Relaxed structures: Fm-3m InTe(100) on Fm-3m DyH2(110)

6 cells of InTe(100) on 6 of DyH2(110), with [011] along [1-1-1]; the film is strained by +2.1% and −3.7% in the plane and +0.6% along its normal. The learned potential PET-MAD placed the film on the substrate, for up to three pairs of terminations. DFT then relaxed up to 6 Å on each side of the interface, with the rest of the substrate held and the rest of the film rigid, and the same atoms of each slab alone.

The interface (42 Dy, 84 H, 24 In and 24 Te atoms), relaxed in r2SCAN+rVV10:
174
Lattice="7.309 5.1682 0 -7.309 10.3365 0 0 0 38.4" pbc="T T F"
H -1.816 3.935 7.48
H 1.838 3.935 7.48
H 5.493 3.935 7.48
H -1.82 6.403 7.48
H 1.835 6.403 7.48
H 5.489 6.403 7.48
H -5.471 9.104 7.48
H -1.816 9.104 7.48
H 1.838 9.104 7.48
H -5.474 11.571 7.48
H -1.82 11.571 7.48
H 1.835 11.571 7.48
Dy -3.644 5.166 7.793
Dy 0.01 5.166 7.793
Dy 3.665 5.166 7.793
Dy -7.299 10.334 7.793
Dy -3.644 10.334 7.793
Dy 0.01 10.334 7.793
Dy -1.823 2.584 9.404
Dy 1.831 2.584 9.404
Dy -5.478 7.752 9.404
Dy -1.823 7.752 9.404
Dy 1.831 7.752 9.404
Dy -1.823 12.92 9.404
H 0.004 1.304 9.456
H 0.002 3.865 9.459
H 3.656 3.865 9.459
H -3.651 6.473 9.456
H 0.004 6.473 9.456
H 3.659 6.473 9.456
H -3.653 9.033 9.459
H 0.002 9.033 9.459
H 3.656 9.033 9.459
H -3.651 11.641 9.456
H 0.004 11.641 9.456
H 0.002 14.201 9.459
H 1.826 1.314 11.292
H -1.828 3.856 11.289
H 1.827 3.856 11.289
Dy -3.653 5.168 11.304
Dy 0.001 5.168 11.304
Dy 3.656 5.168 11.304
H -1.828 6.482 11.292
H 1.826 6.482 11.292
H 5.481 6.482 11.292
H -5.482 9.025 11.289
H -1.828 9.025 11.289
H 1.827 9.025 11.289
Dy -7.308 10.336 11.304
Dy -3.653 10.336 11.304
Dy 0.001 10.336 11.304
H -1.828 11.65 11.292
H 1.826 11.65 11.292
H -1.828 14.193 11.289
H 0 1.292 13.129
Dy -1.827 2.584 13.129
Dy 1.827 2.584 13.129
H 0 3.876 13.129
H 3.655 3.876 13.129
H -3.655 6.46 13.129
H 0 6.46 13.129
H 3.654 6.46 13.129
Dy -5.482 7.752 13.129
Dy -1.827 7.752 13.129
Dy 1.827 7.752 13.129
H -3.654 9.044 13.129
H 0 9.044 13.129
H 3.655 9.044 13.129
H -3.655 11.629 13.129
H 0 11.629 13.129
Dy -1.827 12.921 13.129
H 0 14.213 13.129
H 1.82 1.296 14.94
H 5.485 3.89 14.932
Dy -3.634 5.169 14.934
Dy 7.292 5.168 14.936
H -1.828 6.444 14.938
H 5.479 6.454 14.947
H 1.836 9.046 14.944
H -5.48 9.058 14.888
Dy -3.648 10.344 14.941
Dy -0.01 10.328 14.93
H 1.826 11.612 14.893
H -1.824 3.885 14.951
H 1.826 3.883 14.969
Dy 0.003 5.169 14.96
Dy 3.656 5.166 14.961
H 1.831 6.447 14.962
H -1.825 9.065 14.956
H -1.834 11.607 14.954
Dy -5.479 7.753 16.622
Dy -1.805 7.748 16.744
Dy -1.851 12.925 16.74
H -0.057 14.144 16.748
H -0.01 1.306 16.808
Dy 1.813 2.606 16.8
H -0.01 3.887 16.833
H 3.64 3.863 16.817
H 3.663 6.449 16.827
H -3.598 6.518 16.764
H 0.008 6.465 16.823
Dy 1.84 7.72 16.789
Dy 5.478 7.754 16.772
H -3.6 9.02 16.818
H 3.653 9.046 16.821
H 0.009 9.054 16.837
H -0.053 11.659 16.793
H -3.658 11.616 16.86
H -5.514 10.079 17.049
H 1.84 10.623 17.109
H -1.88 4.003 18.428
H 1.871 6.336 18.444
H -1.785 9.127 18.424
H -1.846 11.544 18.416
H 1.774 3.992 18.457
H 5.525 6.353 18.457
Dy -7.284 10.301 18.517
H -1.778 14.209 18.544
H -1.88 6.467 18.553
H 1.828 9.005 18.647
Dy -0.003 10.345 18.618
Dy 3.611 10.376 18.558
H 1.831 1.299 18.659
Dy 3.676 5.088 18.68
Dy -0.034 5.242 18.696
Dy -3.617 10.335 18.661
Te 1.792 12.93 19.572
Te 3.279 3.275 21.191
Te 0.483 6.975 21.24
Te -1.725 10.348 21.279
In 0.17 3.624 21.429
Te -2.887 4.415 21.402
Te 6.706 5.841 21.422
In 3.633 6.632 21.448
In 1.391 9.853 21.492
In -2.482 7.439 21.621
In -4.9 10.707 21.553
In -1.104 13.217 21.644
Te 0.092 3.819 24.41
Te 3.701 6.453 24.421
Te 1.279 9.846 24.448
In 3.13 3.448 24.504
In 0.661 6.818 24.493
Te -4.78 10.752 24.49
In -0.551 0.804 24.638
In -2.959 4.303 24.617
In -5.404 7.713 24.6
In -1.748 10.3 24.635
Te -1.159 13.299 24.648
Te -2.344 7.305 24.656
Te -0.537 0.824 27.72
Te 3.117 3.408 27.72
Te -2.974 4.27 27.72
Te 0.681 6.854 27.72
Te -5.41 7.715 27.72
Te -1.755 10.299 27.72
In 0.071 3.84 27.908
In 3.726 6.424 27.908
In -2.365 7.285 27.908
In 1.289 9.869 27.908
In -4.801 10.731 27.908
In -1.147 13.315 27.908
In -0.536 0.828 30.734
In 3.119 3.412 30.734
In -2.972 4.273 30.734
In 0.682 6.857 30.734
In -5.408 7.719 30.734
In -1.754 10.303 30.734
Te 0.074 3.842 31.031
Te 3.728 6.426 31.031
Te -2.363 7.288 31.031
Te 1.292 9.872 31.031
Te -4.799 10.733 31.031
Te -1.144 13.317 31.031

The strained slab of Fm-3m InTe(100) alone (24 In and 24 Te atoms), relaxed in r2SCAN+rVV10:
48
Lattice="7.309 5.1682 0 -7.309 10.3365 0 0 0 23.04" pbc="T T F"
Te 3.224 3.481 6.632
Te 6.665 5.915 6.631
Te 0.788 6.927 6.632
Te 4.229 9.359 6.631
Te -1.648 10.373 6.632
Te 1.793 12.806 6.632
In 0.072 3.837 6.855
In -2.364 7.282 6.856
In -4.801 10.728 6.855
In 3.726 6.42 7.05
In 1.29 9.867 7.05
In -1.146 13.312 7.05
In -0.522 0.833 9.756
In 3.1 3.394 9.757
In -2.959 4.279 9.756
In 0.664 6.841 9.757
In -5.395 7.724 9.757
In -1.772 10.286 9.757
Te 0.07 3.837 9.932
Te -2.366 7.282 9.932
Te -4.802 10.727 9.932
Te 3.725 6.42 9.995
Te 1.289 9.867 9.995
Te -1.147 13.312 9.995
Te -0.543 0.826 13.064
Te 3.111 3.41 13.064
Te -2.979 4.271 13.064
Te 0.675 6.855 13.064
Te -5.416 7.717 13.064
Te -1.761 10.301 13.064
In 0.065 3.841 13.252
In 3.72 6.425 13.252
In -2.371 7.287 13.252
In 1.283 9.871 13.252
In -4.807 10.732 13.252
In -1.153 13.316 13.252
In -0.542 0.829 16.078
In 3.113 3.413 16.078
In -2.978 4.275 16.078
In 0.676 6.859 16.078
In -5.414 7.72 16.078
In -1.76 10.304 16.078
Te 0.068 3.844 16.376
Te 3.722 6.428 16.376
Te -2.369 7.289 16.376
Te 1.286 9.873 16.376
Te -4.805 10.735 16.376
Te -1.15 13.319 16.376
